Relaxed point defects in ZrGe2 (P6222)

Each is one defect in a periodic cell, named by the atoms that it adds and removes. Nearby atoms may have rearranged, and its site needn't be the most stable one. Unless it was free, the lattice is the bulk crystal's, which may come from another functional.

One Zr vacancy (Ge48Zr23), relaxed in r2SCAN:
71
Lattice="5.1549 8.9286 0 5.1549 -8.9286 0 0 0 -14.1626" pbc="T T T"
Zr 3.895 -6.696 -12.98
Ge 6.455 -5.23 -12.974
Ge 3.855 -3.698 -12.974
Zr 6.415 -2.233 -12.98
Ge 9.042 -0.721 -12.984
Ge 6.423 0.721 -12.984
Zr 3.877 2.253 -12.996
Ge 6.474 3.722 -12.987
Ge 3.836 5.206 -12.987
Zr 6.433 6.676 -12.996
Ge 3.853 -0.631 -12.938
Ge 1.302 0.631 -12.938
Ge 5.137 -7.444 -10.611
Zr 5.155 -4.464 -10.623
Ge 2.577 -3.117 -10.622
Ge 7.732 -3.004 -10.622
Ge 5.173 -1.484 -10.611
Zr 7.732 0 -10.622
Ge 5.173 1.484 -10.633
Ge 7.732 3.004 -10.622
Ge 2.577 3.117 -10.622
Zr 5.155 4.464 -10.62
Ge 5.137 7.444 -10.633
Ge 3.836 -5.206 -8.257
Ge 6.474 -3.722 -8.257
Ge 6.423 -0.721 -8.259
Ge 1.302 -0.631 -8.306
Ge 3.853 0.631 -8.306
Ge 9.042 0.721 -8.259
Zr 6.415 2.233 -8.264
Ge 3.855 3.698 -8.27
Ge 6.455 5.23 -8.27
Zr 3.895 6.696 -8.264
Zr 6.433 -6.676 -8.248
Zr 3.877 -2.253 -8.248
Zr 3.865 -6.696 -5.906
Ge 6.461 -5.194 -5.897
Ge 3.849 -3.734 -5.897
Zr 1.299 -2.226 -5.903
Zr 6.445 -2.233 -5.906
Ge 3.896 -0.733 -5.889
Ge 9.051 -0.733 -5.909
Ge 1.259 0.733 -5.889
Ge 6.414 0.733 -5.909
Zr 3.856 2.226 -5.903
Ge 6.468 3.729 -5.902
Ge 3.842 5.199 -5.902
Ge 5.15 -7.461 -3.538
Zr 5.155 -4.464 -3.534
Ge 2.577 -2.997 -3.541
Ge 7.732 -2.999 -3.541
Ge 5.16 -1.468 -3.538
Zr 2.577 0 -3.541
Zr 7.732 0 -3.541
Ge 5.16 1.468 -3.543
Ge 2.577 2.997 -3.541
Ge 7.732 2.999 -3.541
Zr 5.155 4.464 -3.547
Ge 5.15 7.461 -3.543
Ge 3.842 -5.199 -1.179
Ge 6.468 -3.729 -1.179
Zr 3.856 -2.226 -1.178
Ge 1.259 -0.733 -1.192
Ge 6.414 -0.733 -1.173
Ge 3.896 0.733 -1.192
Ge 9.051 0.733 -1.173
Zr 1.299 2.226 -1.178
Zr 6.445 2.233 -1.175
Ge 3.849 3.734 -1.184
Ge 6.461 5.194 -1.184
Zr 3.865 6.696 -1.175

One Ge vacancy (Ge47Zr24), relaxed in r2SCAN:
71
Lattice="5.1549 8.9286 0 5.1549 -8.9286 0 0 0 -14.1626" pbc="T T T"
Ge 1.375 0.743 -13.067
Zr 3.905 -6.701 -12.985
Ge 6.462 -5.202 -12.978
Ge 3.841 -3.729 -12.984
Zr 1.309 -2.221 -12.968
Zr 6.44 -2.24 -12.98
Ge 3.91 -0.729 -12.982
Ge 9 -0.701 -12.958
Ge 6.413 0.717 -12.973
Zr 3.904 2.247 -12.99
Ge 6.522 3.719 -12.967
Ge 3.854 5.192 -12.978
Ge 2.429 2.89 -10.674
Zr 5.155 -4.444 -10.622
Ge 2.589 -3.022 -10.616
Ge 7.721 -3.022 -10.628
Ge 5.155 -1.451 -10.622
Zr 2.555 -0.011 -10.641
Zr 7.754 -0.011 -10.603
Ge 5.155 1.421 -10.622
Ge 7.88 2.89 -10.57
Zr 5.155 4.358 -10.622
Ge 5.155 7.27 -10.622
Zr 6.405 -6.701 -8.259
Ge 3.847 -5.202 -8.266
Ge 6.468 -3.729 -8.26
Zr 3.869 -2.24 -8.264
Zr 9.001 -2.221 -8.276
Ge 1.31 -0.701 -8.285
Ge 6.4 -0.729 -8.262
Ge 3.897 0.717 -8.271
Zr 6.406 2.247 -8.254
Ge 3.788 3.719 -8.277
Ge 6.456 5.192 -8.266
Ge 8.935 0.743 -8.177
Zr 3.858 -6.683 -5.885
Ge 6.449 -5.193 -5.912
Ge 3.828 -3.717 -5.897
Zr 6.43 -2.232 -5.898
Ge 3.874 -0.729 -5.908
Ge 9.013 -0.723 -5.913
Ge 6.412 0.743 -5.888
Ge 1.269 0.766 -5.898
Zr 3.861 2.235 -5.909
Ge 6.455 3.739 -5.896
Ge 3.843 5.203 -5.908
Zr 6.427 6.722 -5.928
Ge 2.584 3.031 -3.551
Ge 5.155 -7.466 -3.541
Zr 5.155 -4.45 -3.541
Ge 2.569 -2.992 -3.543
Ge 7.74 -2.992 -3.538
Ge 5.155 -1.463 -3.541
Zr 2.573 0.014 -3.544
Zr 7.737 0.014 -3.537
Ge 5.155 1.478 -3.541
Ge 7.726 3.031 -3.53
Zr 5.155 4.483 -3.541
Ge 5.155 7.479 -3.541
Ge 3.861 -5.193 -1.169
Ge 6.482 -3.717 -1.184
Zr 3.88 -2.232 -1.183
Ge 1.297 -0.723 -1.168
Ge 6.435 -0.729 -1.173
Ge 3.898 0.743 -1.193
Ge 9.04 0.766 -1.183
Zr 1.297 2.246 -1.197
Zr 6.449 2.235 -1.172
Ge 3.855 3.739 -1.185
Ge 6.467 5.203 -1.173
Zr 3.883 6.722 -1.153
